Relaxed structures from a DFT study of an O vacancy near the interface of monoclinic HfO2(001) on amorphous SiO2

They can include metastable forms and reference structures, such as a clean host or a free molecule. Learned potentials proposed many of the starting structures, and made any amorphous part.

A reaction's end (H2Hf50O177Si39, charge +2), relaxed in r2SCAN:
268
Lattice="11.4649 0 0 0.1224 11.5557 0 0 0 26.6217" pbc="T T T"
O 0.53 4.08 0.02
O 10.456 1.849 0.083
O 2.855 8.641 0.074
O 7.909 8.849 0.111
O 3.41 11.313 0.077
O 1.159 6.726 0.201
O 6.071 4.155 0.278
O 2.74 2.283 0.49
O 9.621 5.27 0.542
O 0.553 9.297 0.489
O 7.411 0.259 0.596
Hf 5.641 11.397 0.625
O 5.442 6.993 0.73
Hf 3.528 6.769 0.89
Hf 9.961 9.008 0.953
Hf 0.743 2.222 1.193
Hf 7.692 4.492 1.196
Hf 4.653 3.18 1.348
Hf 9.084 0.786 1.37
Hf 2.356 10.086 1.525
Hf 0.091 5.571 1.554
O 3.542 4.897 1.735
Hf 6.779 8.001 1.656
O 1.141 0.303 1.773
O 8.245 2.688 1.788
O 5.782 9.727 1.866
O 10.591 7.348 2.002
O 5.409 1.441 2.345
O 7.697 6.155 2.442
O 10.075 10.684 2.395
O 0.85 3.76 2.524
O 3.227 8.334 2.55
O 10.761 1.732 2.73
O 8.564 8.66 2.72
O 6.234 4.019 2.795
O 1.595 6.253 2.839
O 3.78 10.946 2.789
O 3.459 2.829 3.205
O 10.272 5.099 3.225
O 8.079 0.545 3.262
O 1.175 9.712 3.253
O 5.833 7.57 3.48
Hf 7.068 2.275 3.638
Hf 0.268 11.531 3.63
Hf 2.551 4.601 3.669
Hf 9.438 6.947 3.682
Hf 4.765 9.329 3.723
Hf 3.902 1.039 3.997
Hf 10.791 3.336 4.12
Hf 6.256 5.675 4.129
Hf 1.703 7.917 4.098
Hf 8.604 10.295 4.071
O 1.867 0.744 4.423
O 6.588 10.024 4.441
O 8.784 3.006 4.498
O 4.254 5.376 4.456
O 11.159 7.531 4.578
O 5.789 1.292 5.022
O 1.231 3.608 5.092
O 8.148 5.904 5.105
O 3.567 8.224 5.141
O 10.477 10.524 5.055
O 11.076 1.443 5.353
O 6.519 3.754 5.36
O 1.987 6.046 5.42
O 8.876 8.364 5.38
O 4.299 10.694 5.356
O 3.513 2.03 5.88
O 10.415 4.369 5.943
O 1.286 8.969 5.916
O 8.207 11.292 5.923
O 5.886 6.561 6.038
Hf 1.523 1.696 6.267
Hf 8.404 4.025 6.301
Hf 3.859 6.325 6.333
Hf 10.78 8.592 6.323
Hf 6.208 10.939 6.265
Hf 9.83 0.394 6.699
Hf 5.234 2.721 6.67
Hf 3.023 9.636 6.722
Hf 0.691 5.016 6.751
Hf 7.621 7.326 6.752
O 4.264 4.492 7.123
O 6.612 9.091 7.071
O 2.077 11.435 7.104
O 8.905 2.222 7.156
O 11.248 6.82 7.252
O 6.13 1.029 7.661
O 1.557 3.315 7.716
O 3.905 7.928 7.735
O 10.8 10.252 7.67
O 8.486 5.625 7.769
O 11.475 1.244 7.994
O 6.916 3.602 7.961
O 2.35 5.87 8.041
O 9.287 8.159 8.047
O 4.698 10.497 7.956
O 8.732 0.055 8.527
O 4.16 2.374 8.511
O 1.906 9.255 8.516
O 11.03 4.635 8.614
O 6.564 7.009 8.664
Hf 7.782 1.834 8.865
Hf 3.226 4.155 8.944
Hf 5.565 8.773 8.897
Hf 0.996 11.073 8.922
Hf 10.143 6.455 9.029
Hf 4.604 0.572 9.285
Hf 9.354 9.813 9.322
Hf 0.085 2.826 9.365
Hf 6.991 5.167 9.359
Hf 2.372 7.486 9.368
O 7.345 9.471 9.656
O 2.634 0.127 9.774
O 4.991 4.917 9.796
O 9.519 2.365 9.935
O 0.413 7.022 9.945
O 6.504 0.813 10.264
O 1.91 3.118 10.305
O 4.266 7.722 10.327
O 11.177 10.048 10.256
O 8.841 5.336 10.42
O 7.18 3.291 10.508
O 0.366 0.935 10.626
O 2.717 5.569 10.649
O 5.07 10.149 10.564
O 9.548 7.887 10.806
O 4.21 1.664 11.033
O 1.928 8.784 11.107
O 11.118 3.883 11.245
O 8.903 10.973 11.157
Hf 9.087 3.616 11.425
Hf 7.02 10.436 11.425
O 6.631 6.177 11.518
Hf 2.288 1.134 11.6
Hf 4.625 5.921 11.561
Hf 11.462 8.1 11.731
Hf 5.968 2.158 11.831
Hf 3.632 9.352 11.814
Hf 1.44 4.522 11.976
Hf 10.691 11.421 11.982
O 5.013 3.976 12.423
Hf 8.21 7.141 12.381
O 3.301 11.14 12.435
O 7.261 8.835 12.486
O 1.34 6.835 12.742
O 6.087 0.141 12.844
O 2.525 2.928 12.806
O 10.897 9.639 12.79
O 7.638 2.631 12.937
O 3.919 7.638 12.942
O 10.208 6.354 12.953
O 0.832 0.441 13.086
O 9.729 1.304 13.22
O 3.247 5.3 13.27
Si 3.894 3.463 13.56
O 9.531 3.894 13.566
O 4.746 1.947 13.68
O 0.582 4.568 13.748
Si 2.678 6.802 13.653
Si 8.862 2.401 14.009
Si 10.584 5.128 14.02
O 1.793 9.673 14.224
Si 5.354 0.531 14.25
O 8.067 6.872 14.359
Si 1.093 11.171 14.462
O 4.477 11.06 14.965
O 3.841 3.712 15.123
O 2.478 7.32 15.166
O 11.116 10.951 15.182
O 6.509 0.78 15.314
O 9.361 8.894 15.409
O 1.964 0.392 15.479
O 8.467 2.323 15.575
O 10.384 5.162 15.604
Si 1.917 8.785 15.61
H 0.226 2.642 15.712
Si 8.39 7.617 15.764
H 11.209 2.264 16.135
Si 10.599 9.686 16.081
O 0.437 8.707 16.224
Si 3.356 11.185 16.151
Si 7.083 1.851 16.367
O 6.993 8.02 16.439
O 6.079 3.117 16.487
Si 4.619 3.845 16.523
O 2.909 9.667 16.549
O 4.759 5.434 16.715
O 9.123 6.797 16.977
Si 10.319 5.724 17.122
O 3.739 0.53 17.38
O 0.282 6.386 17.467
O 10.144 10.209 17.516
O 3.63 3.174 17.597
O 4.757 7.928 17.676
O 7.241 1.087 17.779
Si 6.284 8.499 17.803
O 6.526 10.095 17.785
Si 4.323 6.385 17.952
O 2.755 6.24 18.235
Si 3.236 1.787 18.314
O 10.059 4.644 18.32
O 1.655 1.68 18.587
Si 7.114 11.296 18.705
Si 1.249 6.404 18.763
Si 10.103 10.686 19.056
O 10.894 0.44 19.217
O 5.184 5.812 19.188
O 6.816 7.878 19.224
O 8.541 10.955 19.389
O 1.149 7.801 19.529
O 4.043 1.764 19.69
O 0.747 5.222 19.743
Si 0.536 1.478 19.754
Si 10.821 4.381 19.764
O 5.978 11.428 19.837
O 11.199 2.844 19.993
O 10.723 9.55 20.022
Si 6.306 6.576 20.061
O 7.546 5.596 20.343
O 1.877 10.097 20.448
Si 0.697 8.975 20.503
Si 4.865 0.811 20.692
O 9.901 4.826 21.021
O 1.27 0.983 21.126
O 5.889 1.725 21.523
O 5.55 6.881 21.478
O 3.859 11.544 21.547
Si 8.413 5.042 21.595
Si 2.256 11.223 21.567
O 5.251 4.226 21.898
O 0.551 8.487 22.043
O 7.769 3.631 22.136
Si 6.265 3.042 22.353
Si 5.061 5.721 22.506
O 8.361 6.179 22.774
O 3.56 5.841 23.038
O 1.736 10.615 23.006
Si 0.756 9.343 23.398
O 6.001 5.789 23.826
O 6.033 2.539 23.889
Si 7.381 6.569 24.022
O 10.795 9.83 23.965
O 10.08 0.709 24.32
O 1.661 4.763 24.302
O 7.093 8.132 24.272
O 11.256 2.975 24.382
Si 3.193 5.2 24.49
O 8.269 10.383 24.48
O 3.498 1.42 24.557
O 1.329 8.39 24.575
O 10.646 5.469 24.753
Si 9.79 10.765 24.79
Si 4.766 2.443 24.864
O 4.06 3.885 24.9
Si 0.317 4.364 25.03
Si 11.063 1.613 25.179
Si 7.255 9.398 25.276
O 8.078 5.989 25.382
O 1.087 1.047 25.663
O 3.441 6.241 25.651
O 5.916 10.185 25.685
Si 9.642 6.182 25.787
Si 2.726 1.08 25.945
O 10.096 7.695 26.006
Si 1.357 8.205 26.17
O 5.17 1.824 26.338
O 9.941 10.77 26.418

A reaction's end (H2Hf50O177Si39, charge +2), relaxed in r2SCAN:
268
Lattice="11.4649 0 0 0.1224 11.5557 0 0 0 26.6217" pbc="T T T"
O 0.535 4.08 0.032
O 10.495 1.836 0.082
O 2.898 8.647 0.086
O 7.951 8.851 0.091
O 3.454 11.323 0.08
O 1.197 6.732 0.211
O 6.148 4.161 0.28
O 2.792 2.297 0.507
O 9.663 5.298 0.521
O 0.605 9.315 0.51
O 7.462 0.262 0.61
Hf 5.692 11.407 0.644
O 5.484 7.012 0.737
Hf 3.571 6.784 0.916
Hf 10.009 9.024 0.948
Hf 0.788 2.242 1.189
Hf 7.764 4.505 1.2
Hf 9.137 0.795 1.374
Hf 4.729 3.196 1.358
Hf 2.422 10.108 1.529
Hf 0.145 5.584 1.554
Hf 6.842 8.006 1.643
O 3.62 4.908 1.743
O 1.198 0.319 1.763
O 8.315 2.702 1.792
O 5.867 9.742 1.879
O 10.648 7.362 1.987
O 5.491 1.466 2.364
O 7.766 6.182 2.433
O 10.15 10.706 2.399
O 0.931 3.781 2.525
O 3.31 8.368 2.562
O 10.829 1.762 2.726
O 8.631 8.691 2.704
O 6.312 4.045 2.8
O 1.683 6.285 2.818
O 3.869 10.983 2.773
O 3.563 2.868 3.228
O 10.342 5.125 3.219
O 8.156 0.571 3.274
O 1.269 9.751 3.272
O 5.913 7.6 3.48
Hf 0.234 0.014 3.626
Hf 7.159 2.309 3.646
Hf 2.641 4.634 3.664
Hf 9.515 6.983 3.668
Hf 4.859 9.365 3.719
Hf 3.999 1.068 4.002
Hf 10.88 3.367 4.117
Hf 6.334 5.707 4.125
Hf 1.8 7.944 4.096
Hf 8.698 10.319 4.069
O 1.957 0.816 4.394
O 8.874 3.049 4.494
O 4.339 5.417 4.461
O 11.249 7.582 4.542
O 6.684 10.048 4.456
O 5.891 1.331 5.036
O 10.575 10.557 5.049
O 1.327 3.645 5.09
O 8.232 5.944 5.083
O 3.674 8.261 5.15
O 11.164 1.478 5.339
O 8.966 8.404 5.347
O 4.397 10.737 5.342
O 6.616 3.805 5.363
O 2.081 6.091 5.406
O 3.621 2.058 5.91
O 10.52 4.418 5.929
O 1.399 8.978 5.923
O 8.317 11.332 5.933
O 5.976 6.623 6.033
Hf 1.618 1.755 6.248
Hf 8.507 4.097 6.289
Hf 3.95 6.39 6.34
Hf 10.885 8.648 6.286
Hf 6.315 10.995 6.259
Hf 9.939 0.432 6.702
Hf 5.339 2.785 6.678
Hf 0.799 5.069 6.74
Hf 7.711 7.379 6.726
Hf 3.141 9.671 6.714
O 2.141 11.451 7.013
O 9.03 2.279 7.143
O 4.39 4.562 7.12
O 6.767 9.174 7.114
O 11.342 6.872 7.205
O 10.912 10.292 7.649
O 6.276 1.094 7.668
O 1.68 3.376 7.704
O 8.588 5.708 7.721
O 4.046 7.989 7.763
O 4.833 10.568 7.927
O 0.13 1.307 7.96
O 7.048 3.683 7.962
O 2.469 5.949 8.028
O 9.38 8.229 7.988
O 2.062 9.336 8.528
O 8.863 0.106 8.584
O 4.355 2.481 8.553
O 11.133 4.692 8.589
O 6.689 7.098 8.665
Hf 7.938 1.951 8.84
Hf 1.15 11.143 8.848
Hf 3.358 4.25 8.944
Hf 5.706 8.858 8.922
Hf 10.266 6.536 8.986
Hf 4.811 0.641 9.246
Hf 0.207 2.904 9.337
Hf 9.424 9.784 9.293
Hf 7.09 5.267 9.368
Hf 2.53 7.561 9.42
O 2.802 0.351 9.574
O 5.11 4.966 9.846
O 7.439 9.601 9.792
O 9.661 2.383 9.938
O 0.552 7.072 9.897
O 11.278 10.156 10.191
O 6.739 0.862 10.306
O 2.058 3.21 10.277
O 8.958 5.474 10.321
O 4.441 7.79 10.392
O 7.323 3.396 10.527
O 5.141 10.268 10.535
O 0.565 0.995 10.573
O 2.86 5.63 10.638
H 8.634 0.36 10.677
O 9.713 7.964 10.681
O 4.471 1.623 11.067
O 2.075 8.796 11.119
O 11.288 3.915 11.21
O 9.005 11.159 11.233
Hf 2.464 1.294 11.412
Hf 9.271 3.816 11.426
O 6.739 6.205 11.518
Hf 4.739 5.984 11.62
Hf 0.135 8.136 11.692
Hf 6.954 10.456 11.672
Hf 6.258 2.216 11.836
Hf 3.789 9.495 11.886
Hf 10.97 11.396 11.853
Hf 1.6 4.608 12.041
O 2.848 11.158 12.26
Hf 8.408 7.07 12.429
O 7.635 8.872 12.454
O 5.174 3.873 12.563
O 1.482 6.81 12.6
O 11.017 9.724 12.706
O 8.223 2.645 12.807
O 2.647 2.92 12.787
O 7.12 0.552 13.006
O 4 7.744 12.98
O 9.297 4.966 13.058
O 5.331 10.499 13.111
O 10.486 7.036 13.169
O 0.483 0.696 13.323
O 3.355 5.399 13.278
H 9.588 0.706 13.628
O 4.863 1.635 13.606
Si 4.073 3.139 13.564
O 0.437 4.716 13.618
Si 2.751 6.885 13.612
Si 8.296 1.375 13.82
Si 10.562 5.536 13.939
Si 4.995 0.08 14.273
O 1.542 9.886 14.336
O 7.995 6.889 14.352
Si 0.733 11.313 14.637
O 3.777 11.24 15.022
O 3.827 3.49 15.074
O 2.329 7.444 15.065
O 10.716 10.948 15.203
O 8.027 1.725 15.365
O 6.058 0.186 15.473
O 10.369 5.326 15.524
O 8.988 8.981 15.544
Si 1.635 8.827 15.582
Si 8.169 7.59 15.791
O 1.411 0.434 15.878
O 0.112 8.613 16.051
Si 10.325 9.659 16.117
Si 6.745 1.361 16.352
O 6.715 7.857 16.403
Si 2.876 11.192 16.356
O 5.847 2.701 16.523
Si 4.484 3.595 16.542
O 2.519 9.63 16.689
O 4.698 5.173 16.771
O 8.936 6.766 16.978
Si 10.198 5.763 17.084
O 3.45 0.382 17.586
O 3.384 3.028 17.563
O 0.08 6.507 17.565
O 10.096 10.148 17.612
O 4.533 7.719 17.668
O 7.117 0.772 17.795
Si 6.048 8.307 17.796
Si 4.15 6.163 17.945
O 6.293 9.89 17.888
O 2.569 6.018 18.111
O 9.977 4.591 18.213
Si 3.029 1.717 18.431
O 1.458 1.636 18.742
Si 1.141 6.342 18.77
Si 6.957 11.054 18.796
O 6.647 7.665 19.169
Si 9.976 10.531 19.167
O 4.939 5.657 19.26
O 10.681 0.328 19.431
O 8.385 10.681 19.475
O 1.237 7.704 19.613
O 3.951 1.772 19.735
Si 10.683 4.33 19.69
O 0.633 5.123 19.699
Si 0.318 1.415 19.878
O 5.836 11.332 19.914
O 10.961 2.785 20.012
O 10.668 9.364 20.049
Si 6.13 6.41 20.051
O 7.366 5.424 20.313
Si 0.678 8.885 20.535
O 1.767 10.1 20.479
Si 4.76 0.788 20.728
O 9.787 4.864 20.926
O 1.091 0.962 21.246
O 5.817 1.687 21.54
Si 8.317 4.993 21.549
O 5.474 6.817 21.485
O 3.606 0.011 21.587
Si 2.135 11.217 21.613
O 5.231 4.185 21.985
O 7.756 3.564 22.134
O 0.558 8.412 22.082
Si 6.253 2.986 22.371
Si 5.036 5.691 22.562
O 8.283 6.161 22.699
O 3.539 5.816 23.09
O 1.679 10.581 23.054
Si 0.732 9.288 23.424
O 6.081 2.483 23.913
O 5.986 5.823 23.87
Si 7.384 6.585 23.994
O 10.757 9.754 23.972
O 7.125 8.155 24.246
O 10.154 0.674 24.302
O 1.707 4.673 24.349
O 11.229 2.979 24.392
Si 3.218 5.165 24.543
O 8.273 10.425 24.489
O 3.544 1.423 24.575
O 1.343 8.367 24.602
O 10.706 5.5 24.741
Si 9.808 10.753 24.787
Si 4.817 2.429 24.89
O 4.134 3.881 24.945
Si 0.326 4.352 25.038
Si 11.096 1.604 25.178
O 8.135 6.018 25.329
Si 7.277 9.409 25.269
O 1.134 1.082 25.668
O 3.457 6.219 25.692
O 5.941 10.187 25.705
Si 9.688 6.21 25.765
Si 2.769 1.094 25.96
O 10.148 7.717 26.004
Si 1.396 8.213 26.193
O 5.222 1.822 26.365
O 9.976 10.772 26.413

A reaction's end (H2Hf50O177Si39, charge +2), relaxed in r2SCAN:
268
Lattice="11.4649 0 0 0.1224 11.5557 0 0 0 26.6217" pbc="T T T"
O 0.499 4.068 0.029
O 10.458 1.819 0.084
O 2.854 8.636 0.065
O 7.904 8.84 0.098
O 3.416 11.312 0.084
O 1.165 6.713 0.205
O 6.098 4.156 0.298
O 2.747 2.286 0.502
O 9.595 5.277 0.512
O 0.556 9.286 0.496
O 7.417 0.245 0.612
O 5.45 6.998 0.712
Hf 5.644 11.391 0.652
Hf 3.54 6.769 0.878
Hf 9.961 9 0.95
Hf 0.746 2.216 1.196
Hf 7.715 4.48 1.222
Hf 9.091 0.774 1.381
Hf 4.674 3.182 1.373
Hf 2.366 10.08 1.526
Hf 0.09 5.564 1.554
O 3.563 4.904 1.738
Hf 6.789 7.989 1.654
O 1.15 0.296 1.772
O 8.266 2.676 1.811
O 5.8 9.716 1.872
O 10.595 7.338 1.997
O 5.429 1.438 2.372
O 7.704 6.153 2.449
O 10.089 10.677 2.398
O 0.865 3.757 2.523
O 3.24 8.328 2.547
O 10.776 1.728 2.735
O 8.575 8.658 2.713
O 6.252 4.008 2.818
O 1.594 6.248 2.845
O 3.8 10.947 2.78
O 3.479 2.834 3.21
O 10.264 5.087 3.207
O 8.098 0.542 3.274
O 1.195 9.712 3.258
O 5.844 7.567 3.479
Hf 0.29 11.533 3.636
Hf 7.097 2.272 3.663
Hf 2.57 4.606 3.671
Hf 9.453 6.947 3.68
Hf 4.785 9.33 3.726
Hf 3.926 1.039 4.005
Hf 10.815 3.337 4.123
Hf 6.272 5.675 4.141
Hf 1.727 7.915 4.102
Hf 8.623 10.29 4.078
O 1.89 0.753 4.419
O 6.605 10.036 4.441
O 8.813 2.991 4.525
O 4.273 5.373 4.467
O 11.179 7.527 4.578
O 5.82 1.294 5.051
O 1.255 3.617 5.085
O 8.169 5.91 5.104
O 3.591 8.232 5.146
O 10.501 10.529 5.062
O 4.316 10.706 5.347
O 11.103 1.451 5.358
O 6.555 3.761 5.385
O 2.019 6.059 5.429
O 8.898 8.375 5.361
O 3.546 2.038 5.88
O 10.445 4.395 5.927
O 1.31 8.982 5.913
O 8.232 11.304 5.929
O 5.907 6.571 6.037
Hf 1.554 1.71 6.27
Hf 8.44 4.027 6.321
Hf 3.885 6.33 6.348
Hf 10.806 8.607 6.315
Hf 6.228 10.964 6.267
Hf 9.856 0.403 6.71
Hf 5.268 2.726 6.695
Hf 0.722 5.028 6.75
Hf 7.651 7.333 6.738
Hf 3.044 9.652 6.719
O 6.632 9.103 7.041
O 4.305 4.502 7.133
O 2.097 11.444 7.101
O 8.96 2.238 7.204
O 11.318 6.855 7.261
O 6.172 1.03 7.72
O 1.589 3.331 7.696
O 3.934 7.95 7.743
O 10.835 10.26 7.684
O 8.528 5.644 7.753
O 4.719 10.538 7.933
O 0.04 1.249 7.993
O 6.97 3.592 7.993
O 9.315 8.169 8.01
O 2.407 5.885 8.079
O 8.761 0.059 8.533
O 4.18 2.383 8.49
O 1.945 9.275 8.535
O 11.045 4.648 8.563
O 6.595 7.031 8.642
Hf 7.845 1.833 8.922
Hf 5.599 8.805 8.851
Hf 1.041 11.101 8.932
Hf 3.258 4.162 8.96
Hf 10.213 6.489 9.022
Hf 4.643 0.598 9.309
Hf 0.057 2.85 9.341
Hf 7.069 5.203 9.347
Hf 9.401 9.803 9.315
Hf 2.451 7.534 9.411
O 7.359 9.52 9.605
O 2.657 0.218 9.76
O 5.053 4.888 9.805
O 9.548 2.338 9.987
O 0.532 6.964 9.982
O 1.866 3.191 10.28
O 4.393 7.738 10.337
O 11.244 10.042 10.275
O 6.496 0.868 10.423
O 8.918 5.391 10.38
O 5.077 10.196 10.499
O 0.378 0.951 10.645
O 7.249 3.386 10.559
O 2.831 5.574 10.717
O 9.68 7.899 10.697
O 4.171 1.838 10.981
O 11.096 3.987 11.143
O 8.939 10.911 11.113
O 2.107 8.813 11.153
O 6.716 6.096 11.44
Hf 7.054 10.353 11.418
Hf 9.089 3.673 11.511
Hf 4.749 6.038 11.48
Hf 2.256 1.241 11.576
Hf 0.103 8.167 11.709
Hf 5.881 2.404 11.796
Hf 1.341 4.664 11.902
Hf 3.807 9.475 11.922
Hf 10.707 11.35 12.002
O 7.444 8.658 12.22
Hf 8.407 6.996 12.314
O 3.204 11.228 12.421
O 4.932 4.096 12.593
O 1.454 6.833 12.675
O 2.451 3.062 12.767
O 11.072 9.678 12.844
O 7.743 2.378 12.909
O 10.453 6.888 13.04
O 3.994 7.599 12.962
O 9.125 4.831 13.143
O 5.752 10.48 13.084
O 0.765 0.614 13.156
H 10.337 2.321 13.159
H 10.733 2.952 13.279
O 5.144 1.481 13.404
O 9.312 0.459 13.505
Si 3.653 3.789 13.587
O 0.305 4.639 13.586
O 3.099 5.317 13.674
Si 2.704 6.889 13.689
Si 10.435 5.465 13.928
Si 5.407 0.098 14.147
Si 8.255 1.429 14.136
O 8.193 7.024 14.321
O 1.846 9.82 14.274
Si 1.153 11.325 14.509
O 6.895 0.566 14.907
O 3.874 3.167 15.012
O 2.445 7.446 15.168
O 11.231 11.098 15.317
O 9.311 9.137 15.431
O 4.674 11.207 15.406
O 2.09 0.502 15.506
O 10.32 5.285 15.526
O 8.421 2.152 15.61
Si 1.869 8.888 15.631
Si 8.429 7.78 15.717
Si 10.604 9.825 16.112
O 0.375 8.758 16.197
O 6.982 8.075 16.349
Si 3.344 11.227 16.334
Si 7.062 1.6 16.352
O 5.923 2.716 16.476
Si 4.497 3.52 16.458
O 4.617 5.124 16.541
O 2.844 9.708 16.634
O 9.178 6.986 16.946
Si 10.297 5.824 17.06
O 0.285 6.421 17.43
O 4.714 7.644 17.465
O 3.457 3.021 17.564
O 10.168 10.33 17.56
O 3.59 0.409 17.698
O 7.146 0.733 17.668
Si 6.179 8.317 17.715
Si 4.269 6.119 17.794
O 6.244 9.912 17.906
O 2.722 6.063 18.181
O 10.004 4.733 18.255
Si 3.082 1.741 18.477
O 1.499 1.627 18.718
Si 1.245 6.376 18.73
Si 6.962 11.076 18.756
O 5.175 5.542 18.999
O 6.728 7.649 19.098
Si 10.007 10.611 19.133
O 8.402 10.721 19.411
O 10.676 0.411 19.483
O 1.247 7.777 19.515
Si 10.74 4.418 19.708
O 0.688 5.217 19.707
O 3.948 1.862 19.818
Si 0.363 1.468 19.878
Si 6.205 6.361 19.938
O 5.863 11.444 19.858
O 11.052 2.867 19.972
O 10.685 9.413 19.979
O 7.447 5.422 20.302
O 1.776 10.144 20.45
Si 0.689 8.928 20.483
Si 4.783 0.833 20.749
O 9.846 4.877 20.977
O 1.142 1.008 21.24
O 5.394 6.735 21.303
O 3.637 0.006 21.575
O 5.867 1.669 21.588
Si 8.362 5.013 21.572
Si 2.156 11.237 21.605
O 5.231 4.149 21.938
O 0.554 8.44 22.026
O 7.771 3.599 22.171
Si 6.273 2.995 22.398
Si 5.003 5.668 22.462
O 8.297 6.209 22.685
O 3.514 5.782 23.023
O 1.677 10.583 23.03
Si 0.715 9.292 23.393
O 5.962 5.858 23.753
O 6.072 2.513 23.942
O 10.737 9.762 23.936
Si 7.358 6.606 23.963
O 7.081 8.166 24.24
O 10.12 0.668 24.305
O 1.669 4.695 24.334
O 11.218 2.964 24.39
Si 3.19 5.171 24.498
O 8.248 10.411 24.487
O 3.52 1.421 24.576
O 1.3 8.358 24.577
O 10.657 5.474 24.739
Si 9.785 10.739 24.781
Si 4.788 2.436 24.898
O 4.098 3.886 24.915
Si 0.298 4.345 25.036
Si 11.066 1.592 25.182
O 8.082 6.007 25.295
Si 7.242 9.41 25.275
O 3.436 6.237 25.636
O 1.101 1.057 25.664
O 5.905 10.191 25.699
Si 9.63 6.186 25.755
Si 2.737 1.083 25.958
O 10.098 7.692 26.002
Si 1.353 8.193 26.174
O 5.18 1.823 26.374
O 9.947 10.746 26.407
